Relaxed structures: Pm-3m BaZrO3(110) on Pa-3 MgTe2(110)

3 cells of BaZrO3(110) on 1 of MgTe2(110), with [1-11] along [001]; the film is strained by −3.1% and −3.1% in the plane and +2.1% along its normal. The learned potential PET-MAD placed the film on the substrate, for up to three pairs of terminations. DFT then relaxed up to 6 Å on each side of the interface, with the rest of the substrate held and the rest of the film rigid, and the same atoms of each slab alone.

The interface (21 Ba, 18 Mg, 63 O, 36 Te and 21 Zr atoms), relaxed in r2SCAN+rVV10:
159
Lattice="7.0431 0 0 0 9.9604 0 0 0 57.6" pbc="T T F"
Te 4.68 4.923 6.98
Te 2.595 1.087 8.134
Te 4.367 8.888 8.054
Mg 7.023 5.008 8.526
Mg 6.939 0.112 8.613
Te 2.855 5.048 9.082
Te 6.169 2.602 9.615
Mg 3.378 2.477 10.604
Mg 3.574 7.519 10.554
Te 0.875 8.564 10.734
Te 6.234 6.386 10.813
Te 0.774 2.488 11.866
Te 4.297 0.016 12.012
Mg 0 0 13.161
Te 4.319 3.852 13.161
Mg 0 4.98 13.161
Te 2.724 6.108 13.161
Te 2.724 0 14.289
Te 6.246 7.47 14.524
Te 6.246 1.362 15.651
Mg 3.522 2.49 15.651
Te 0.797 3.618 15.651
Mg 3.522 7.47 15.651
Te 0.797 7.47 16.779
Te 4.319 4.98 17.014
Mg 0 0 18.142
Te 2.724 1.128 18.142
Mg 0 4.98 18.142
Te 4.319 8.832 18.142
Te 2.724 4.98 19.269
Te 6.246 2.49 19.504
Mg 3.522 2.49 20.632
Te 6.246 6.342 20.632
Mg 3.522 7.47 20.632
Te 0.797 8.598 20.632
Te 0.797 2.49 21.76
Te 4.319 0 21.994
Mg 0 0 23.122
Te 4.319 3.852 23.122
Mg 0 4.98 23.122
Te 2.724 6.108 23.122
Te 2.746 9.93 24.285
Te 6.285 7.472 24.531
Te 0.877 3.536 25.295
Mg 3.513 2.509 25.563
Mg 3.573 7.498 25.661
Te 6.35 1.372 25.965
Te 0.91 7.306 26.729
Te 3.828 4.885 27.35
Te 4.718 8.815 28.071
Mg 0.518 9.673 28.163
Mg 5.638 2.946 28.26
Te 3.157 1.2 28.423
Te 1.458 4.137 28.707
O 0.807 9.553 30.044
O 5.865 2.859 30.142
O 3.565 6.33 30.463
Ba 5.647 5.263 31.342
O 0.731 6.848 31.309
Ba 3.162 8.643 31.272
O 5.367 0.158 31.415
Zr 2.205 5.375 31.417
Ba 0.959 1.961 31.463
Zr 4.534 2.012 31.451
Zr 6.79 8.647 31.468
O 3.237 3.569 31.556
O 3.16 1.085 32.841
O 0.813 4.366 32.84
O 5.463 7.673 32.797
O 5.57 2.639 33.001
O 0.797 9.37 32.969
O 3.023 6.048 33.153
Zr 2.085 0.299 34.447
O 0.867 1.924 34.448
Ba 3.238 3.62 34.436
Zr 6.784 3.626 34.432
O 5.545 5.238 34.397
Zr 4.394 6.929 34.414
Ba 5.571 0.284 34.479
Ba 0.875 6.918 34.473
O 3.225 8.595 34.469
O 3.229 1.114 35.951
O 5.579 2.777 35.954
O 0.881 4.434 35.951
O 3.231 6.097 35.954
O 5.577 7.755 35.951
O 0.884 9.417 35.954
O 5.576 0.284 37.465
Ba 0.882 1.945 37.466
Zr 4.403 1.945 37.466
O 3.228 3.604 37.465
Zr 2.055 5.265 37.466
Ba 5.577 5.266 37.466
O 0.881 6.924 37.465
Ba 3.23 8.586 37.466
Zr 6.751 8.585 37.466
O 3.231 1.117 38.983
O 5.577 2.774 38.98
O 0.884 4.437 38.983
O 3.229 6.095 38.98
O 5.579 7.757 38.983
O 0.881 9.415 38.98
Zr 2.055 0.285 40.495
Ba 5.577 0.285 40.495
O 0.881 1.944 40.494
Ba 3.23 3.606 40.495
Zr 6.751 3.605 40.495
O 5.576 5.264 40.494
Ba 0.882 6.926 40.495
Zr 4.403 6.925 40.495
O 3.228 8.585 40.494
O 3.229 1.114 42.009
O 5.579 2.777 42.012
O 0.881 4.434 42.009
O 3.231 6.097 42.012
O 5.577 7.755 42.009
O 0.884 9.417 42.012
O 5.576 0.284 43.523
Ba 0.882 1.945 43.524
Zr 4.403 1.945 43.524
O 3.228 3.604 43.523
Zr 2.055 5.265 43.524
Ba 5.577 5.266 43.524
O 0.881 6.924 43.523
Ba 3.23 8.586 43.524
Zr 6.751 8.585 43.524
O 3.231 1.117 45.041
O 5.577 2.774 45.038
O 0.884 4.437 45.041
O 3.229 6.095 45.038
O 5.579 7.757 45.041
O 0.881 9.415 45.038
Ba 5.584 0.286 46.516
Ba 3.236 3.606 46.516
Ba 0.889 6.926 46.516
Zr 2.086 0.305 46.567
O 0.849 1.921 46.57
Zr 6.782 3.625 46.567
O 5.545 5.241 46.57
Zr 4.434 6.945 46.567
O 3.197 8.561 46.57
O 5.463 2.695 47.948
O 3.115 6.015 47.948
O 0.768 9.335 47.948
O 3.187 1.086 48.132
O 0.84 4.406 48.132
O 5.535 7.726 48.132
Ba 0.926 1.973 49.586
Zr 4.578 2.065 49.603
Ba 5.622 5.294 49.586
Zr 2.23 5.386 49.603
Ba 3.274 8.614 49.586
Zr 6.926 8.706 49.603
O 5.402 0.158 49.825
O 3.054 3.478 49.825
O 0.707 6.799 49.825
O 5.886 2.994 50.661
O 3.538 6.315 50.661
O 1.191 9.635 50.661

The strained slab of Pm-3m BaZrO3(110) alone (21 Ba, 63 O and 21 Zr atoms), relaxed in r2SCAN+rVV10:
105
Lattice="7.0431 0 0 0 9.9604 0 0 0 33.6" pbc="T T F"
O 5.873 2.979 6.641
O 3.525 6.299 6.641
O 1.177 9.619 6.64
O 5.391 0.149 7.468
O 3.044 3.469 7.468
O 0.697 6.79 7.471
Ba 0.915 1.964 7.694
Zr 4.563 2.053 7.695
Ba 5.611 5.284 7.696
Zr 2.216 5.373 7.695
Ba 3.262 8.604 7.694
Zr 6.91 8.694 7.695
O 3.187 1.08 9.165
O 0.839 4.399 9.164
O 5.534 7.72 9.164
O 0.764 9.33 9.35
O 5.46 2.688 9.35
O 3.113 6.007 9.35
Zr 2.081 0.298 10.726
O 0.846 1.915 10.732
Zr 6.777 3.618 10.726
O 5.542 5.235 10.731
Zr 4.429 6.938 10.726
O 3.193 8.554 10.73
Ba 5.58 0.282 10.78
Ba 3.232 3.602 10.78
Ba 0.884 6.922 10.779
O 3.227 1.107 12.257
O 5.577 2.77 12.26
O 0.879 4.428 12.257
O 3.229 6.09 12.26
O 5.575 7.748 12.257
O 0.882 9.411 12.26
O 5.574 0.277 13.771
Ba 0.88 1.938 13.772
Zr 4.401 1.938 13.771
O 3.227 3.597 13.771
Zr 2.053 5.258 13.771
Ba 5.575 5.259 13.772
O 0.879 6.918 13.771
Ba 3.228 8.579 13.772
Zr 6.749 8.578 13.771
O 3.229 1.11 15.289
O 5.575 2.767 15.286
O 0.882 4.43 15.289
O 3.227 6.088 15.286
O 5.577 7.75 15.289
O 0.879 9.408 15.286
Zr 2.053 0.278 16.801
Ba 5.575 0.278 16.801
O 0.879 1.937 16.8
Ba 3.228 3.598 16.801
Zr 6.749 3.598 16.801
O 5.574 5.257 16.8
Ba 0.88 6.919 16.801
Zr 4.401 6.918 16.801
O 3.227 8.578 16.8
O 3.227 1.107 18.315
O 5.577 2.77 18.318
O 0.879 4.428 18.315
O 3.229 6.09 18.318
O 5.575 7.748 18.315
O 0.882 9.411 18.318
O 5.574 0.277 19.829
Ba 0.88 1.938 19.83
Zr 4.401 1.938 19.83
O 3.227 3.597 19.829
Zr 2.053 5.258 19.83
Ba 5.575 5.259 19.83
O 0.879 6.918 19.829
Ba 3.228 8.579 19.83
Zr 6.749 8.578 19.83
O 3.229 1.11 21.347
O 5.575 2.767 21.344
O 0.882 4.43 21.347
O 3.227 6.088 21.344
O 5.577 7.75 21.347
O 0.879 9.408 21.344
Ba 5.582 0.279 22.822
Ba 3.235 3.599 22.822
Ba 0.887 6.919 22.822
Zr 2.084 0.298 22.873
O 0.847 1.914 22.875
Zr 6.78 3.618 22.873
O 5.543 5.234 22.875
Zr 4.432 6.938 22.873
O 3.195 8.554 22.875
O 5.461 2.688 24.254
O 3.113 6.008 24.254
O 0.766 9.328 24.254
O 3.185 1.079 24.437
O 0.838 4.399 24.437
O 5.533 7.719 24.437
Ba 0.924 1.966 25.892
Zr 4.576 2.058 25.909
Ba 5.62 5.287 25.892
Zr 2.228 5.378 25.909
Ba 3.272 8.607 25.892
Zr 6.924 8.699 25.909
O 5.4 0.151 26.13
O 3.053 3.471 26.13
O 0.705 6.792 26.13
O 5.884 2.987 26.966
O 3.536 6.308 26.966
O 1.189 9.628 26.966
